Relaxed surfaces of TiNi4O6 (Fddd)

Miller indices refer to the conventional cell with roughly a = 5.9 Å, b = 8.4 Å, c = 17.8 Å. A slab's termination, or an adsorbate's site, needn't be the most stable one. Unless it was free, the lattice is the bulk crystal's, which may come from another functional.

A (103) slab (48 Ni, 72 O and 12 Ti atoms), relaxed in r2SCAN+U:
132
Lattice="8.4872 0 0 0 12.3936 0 0 0 25.1841" pbc="T T F"
O 1.016 1.232 7.246
O 7.472 7.429 7.246
Ni 7.417 1.11 7.433
Ni 3.19 1.196 7.432
O 2.935 3.203 7.402
O 7.642 3.187 7.403
O 0.992 5.193 7.423
Ni 3.325 5.17 7.385
O 5.351 5.453 7.428
Ni 1.071 7.307 7.433
Ni 5.297 7.392 7.432
O 0.845 9.384 7.403
O 5.552 9.4 7.402
Ni 5.163 11.367 7.385
O 7.495 11.39 7.423
O 3.136 11.65 7.428
O 5.338 0.987 7.524
Ni 7.358 5.286 7.478
O 3.149 7.184 7.524
Ni 1.13 11.483 7.478
Ti 1.038 3.071 7.653
Ti 7.449 9.267 7.653
Ti 5.292 1.096 9.427
Ni 5.324 5.22 9.429
O 3.202 5.283 9.404
Ti 3.196 7.293 9.427
Ni 3.164 11.417 9.429
O 5.286 11.48 9.404
O 3.351 1.149 9.483
O 7.259 1.11 9.494
Ni 7.385 3.147 9.453
O 1.079 3.219 9.502
Ni 3.21 3.232 9.548
O 7.428 5.167 9.549
Ni 1.06 5.285 9.495
O 1.229 7.307 9.493
O 5.136 7.346 9.484
Ni 1.103 9.344 9.453
Ni 5.277 9.429 9.548
O 7.409 9.416 9.502
O 1.06 11.364 9.549
Ni 7.428 11.481 9.495
O 5.286 3.103 9.559
O 3.202 9.3 9.559
Ni 3.2 1.034 11.513
O 5.326 1.149 11.499
O 7.45 3.211 11.478
O 0.893 5.195 11.542
O 5.486 5.2 11.543
Ni 5.287 7.231 11.513
O 3.162 7.346 11.499
O 1.037 9.408 11.478
O 3.001 11.397 11.543
O 7.594 11.392 11.542
O 1.032 1.005 11.64
Ni 7.407 1.118 11.613
Ni 1.054 3.089 11.56
O 3.163 3.061 11.635
Ni 5.315 3.164 11.594
Ti 7.437 5.217 11.566
O 7.456 7.201 11.64
Ni 1.08 7.315 11.613
O 5.324 9.258 11.636
Ni 7.434 9.286 11.56
Ni 3.172 9.361 11.594
Ti 1.05 11.413 11.566
O 3.212 1.099 13.544
O 7.407 5.239 13.549
O 5.275 7.295 13.544
O 1.08 11.436 13.548
Ni 5.324 0.985 13.571
O 1.243 3.1 13.641
Ti 3.193 3.084 13.618
O 5.137 3.105 13.642
Ni 1.072 5.136 13.59
Ni 5.297 5.211 13.624
Ni 3.164 7.182 13.571
O 3.351 9.302 13.642
Ti 5.294 9.28 13.618
O 7.245 9.297 13.641
Ni 7.416 11.333 13.59
Ni 3.19 11.408 13.624
O 7.405 0.955 13.685
Ni 1.043 1.069 13.671
O 3.207 5.089 13.706
O 1.082 7.151 13.685
Ni 7.444 7.266 13.671
O 5.281 11.286 13.706
O 3.184 3.133 15.635
Ni 7.454 5.068 15.636
O 1.042 5.197 15.625
O 5.303 9.33 15.635
Ni 1.033 11.265 15.636
O 7.445 11.394 15.625
O 0.893 0.954 15.701
O 5.472 0.993 15.691
Ni 5.303 3.015 15.689
O 5.322 5.081 15.682
Ni 3.141 5.153 15.731
O 3.015 7.19 15.691
O 7.595 7.151 15.701
Ni 3.184 9.212 15.69
O 3.165 11.278 15.682
Ni 5.346 11.35 15.731
Ti 7.439 1.007 15.757
O 7.445 3.017 15.78
Ni 1.08 3.08 15.755
Ti 1.048 7.204 15.757
O 1.042 9.214 15.78
Ni 7.407 9.277 15.755
Ti 5.282 5.229 17.531
Ti 3.206 11.426 17.531
O 7.393 1.116 17.66
Ni 3.114 3.014 17.706
O 1.094 7.313 17.66
Ni 5.373 9.211 17.706
Ni 1.053 0.908 17.752
Ni 5.315 0.994 17.751
O 1.108 2.847 17.756
O 5.236 3.107 17.761
Ni 7.568 3.13 17.799
O 3.399 5.114 17.781
O 7.179 5.097 17.782
Ni 7.434 7.104 17.752
Ni 3.173 7.19 17.751
O 7.38 9.044 17.756
Ni 0.919 9.327 17.799
O 3.251 9.303 17.761
O 1.309 11.294 17.782
O 5.089 11.31 17.781
O 3.228 0.871 17.938
O 5.259 7.068 17.938

A (010) slab (32 Ni, 48 O and 8 Ti atoms), relaxed in r2SCAN+U:
88
Lattice="5.896 0 0 2.9469 8.6836 0 0 0 29.8985" pbc="T T F"
O 6.632 6.513 7.238
O 0.906 0.708 7.525
O 3.516 3.635 7.525
Ni 5.205 4.963 7.542
Ni 8.058 8.061 7.542
O 3.577 0.731 7.589
O 6.74 3.611 7.589
Ni 2.134 5.145 7.59
O 3.684 6.513 7.643
Ni 5.235 7.88 7.591
Ti 2.21 2.171 7.651
O 2.211 2.171 9.517
Ni 0.73 0.766 9.626
Ni 3.691 3.576 9.625
O 5.058 5.07 9.605
Ti 3.684 6.513 9.612
O 8.206 7.956 9.605
Ni 3.693 0.647 9.653
Ni 6.625 3.695 9.653
O 2.314 5.066 9.689
O 5.054 7.96 9.689
O 5.159 2.171 9.824
O 3.684 6.513 11.571
O 3.79 0.712 11.741
O 6.527 3.63 11.741
O 0.63 0.714 11.789
Ti 5.158 2.171 11.765
O 3.792 3.628 11.789
Ni 2.215 4.999 11.772
Ni 5.156 5.126 11.766
Ni 8.108 7.9 11.766
Ni 5.154 8.026 11.772
O 6.632 6.513 11.944
O 5.159 2.171 13.714
Ni 0.736 0.654 13.886
Ni 3.685 0.777 13.887
Ni 6.633 3.564 13.887
Ni 3.686 3.688 13.886
O 2.108 5.06 13.865
O 5.261 5.06 13.917
Ti 6.632 6.513 13.892
O 5.26 7.966 13.865
O 8.003 7.966 13.917
O 2.211 2.171 14.06
O 6.632 6.513 15.839
O 0.84 0.718 15.981
O 3.582 0.718 16.033
Ti 2.211 2.171 16.007
O 3.581 3.624 15.981
O 6.735 3.624 16.033
Ni 5.157 4.996 16.013
Ni 2.21 5.119 16.011
Ni 5.158 7.906 16.011
Ni 8.107 8.03 16.013
O 3.684 6.513 16.185
O 2.211 2.171 17.955
Ni 3.689 0.657 18.127
Ni 0.735 0.784 18.132
Ni 3.687 3.558 18.133
Ni 6.628 3.684 18.127
O 5.051 5.056 18.109
Ti 3.684 6.513 18.133
O 8.213 7.969 18.109
O 2.316 5.053 18.158
O 5.053 7.972 18.158
O 5.159 2.171 18.328
O 3.684 6.513 20.075
O 3.789 0.724 20.209
O 6.529 3.618 20.209
Ni 2.218 4.988 20.245
Ni 5.15 8.037 20.245
O 0.637 0.728 20.293
Ti 5.159 2.171 20.287
O 3.785 3.614 20.293
Ni 5.152 5.108 20.273
Ni 8.113 7.917 20.273
O 6.632 6.513 20.381
Ti 6.633 6.513 22.247
Ni 3.608 0.803 22.308
O 5.159 2.171 22.255
Ni 6.709 3.538 22.308
O 2.103 5.072 22.309
O 5.266 7.953 22.309
Ni 0.785 0.622 22.356
Ni 3.638 3.721 22.356
O 5.327 5.049 22.373
O 7.937 7.976 22.373
O 2.21 2.171 22.66

A (101) slab (32 Ni, 48 O and 8 Ti atoms), relaxed in r2SCAN+U:
88
Lattice="8.4872 0 0 0 9.17 0 0 0 25.8665" pbc="T T F"
O 0.705 3.498 7.344
O 5.652 3.476 7.321
Ti 7.416 3.402 7.83
O 7.438 1.606 8.235
Ni 1.072 1.786 8.282
Ni 5.263 1.791 8.264
Ni 3.22 6.314 8.325
O 5.062 6.379 8.316
O 3.159 1.775 8.418
O 1.272 6.481 8.38
Ni 5.314 4.598 9.015
Ni 1.025 4.572 9.056
O 7.405 4.531 9.25
Ni 3.21 9.159 9.24
Ni 7.368 0.032 9.316
O 5.291 0.053 9.27
O 3.147 4.527 9.275
O 1.048 9.149 9.256
Ti 0.969 7.278 9.963
Ni 5.341 7.315 9.986
O 1.215 2.753 10.136
Ti 3.164 2.763 10.062
O 5.121 2.752 10.111
O 3.079 7.38 10.162
O 7.517 7.369 10.173
O 1.027 5.523 10.904
O 3.191 0.943 10.996
Ni 7.426 5.431 11.029
Ni 5.267 0.925 11.087
Ni 1.093 0.953 11.081
Ni 3.139 5.536 11.081
O 5.309 5.542 11.122
O 7.411 0.873 11.189
Ni 5.266 3.638 11.933
O 3.165 3.715 11.913
O 1.079 8.307 11.902
Ni 1.087 3.744 12
O 5.303 8.178 12.006
Ni 7.502 8.183 12.045
Ni 3.129 8.309 12.044
O 7.443 3.649 12.117
Ti 7.444 1.869 12.821
O 0.886 1.841 12.931
O 5.485 1.862 12.942
O 3.361 6.389 12.925
O 7.25 6.368 12.914
Ti 5.291 6.361 13.036
O 5.291 4.581 13.739
Ni 5.233 0.047 13.811
Ni 1.119 9.091 13.812
O 7.431 0.052 13.85
O 1.083 4.515 13.943
Ni 3.16 4.486 13.857
Ni 7.469 4.592 13.924
O 3.168 9.093 13.954
O 7.426 2.688 14.734
O 5.324 7.357 14.667
Ni 1.109 2.694 14.776
Ni 5.309 2.799 14.827
Ni 3.155 7.277 14.775
Ni 7.468 7.305 14.769
O 1.057 7.287 14.86
O 3.221 2.707 14.952
O 1.169 0.85 15.694
O 5.218 0.861 15.683
O 3.033 5.477 15.721
O 7.614 5.478 15.746
Ti 1.084 5.467 15.795
Ni 7.394 0.915 15.871
Ti 3.278 0.952 15.894
Ni 5.367 8.198 16.54
O 1.101 3.703 16.582
O 5.33 3.699 16.606
Ni 1.037 8.241 16.616
O 7.444 8.177 16.586
O 3.2 8.252 16.6
Ni 7.421 3.632 16.841
Ni 3.222 3.658 16.8
O 1.089 6.455 17.439
O 2.976 1.749 17.476
Ni 1.028 1.916 17.532
O 7.673 1.851 17.54
Ni 3.176 6.444 17.574
Ni 7.472 6.439 17.592
O 5.297 6.624 17.621
Ti 5.319 4.828 18.026
O 3.543 4.732 18.512
O 7.083 4.754 18.535
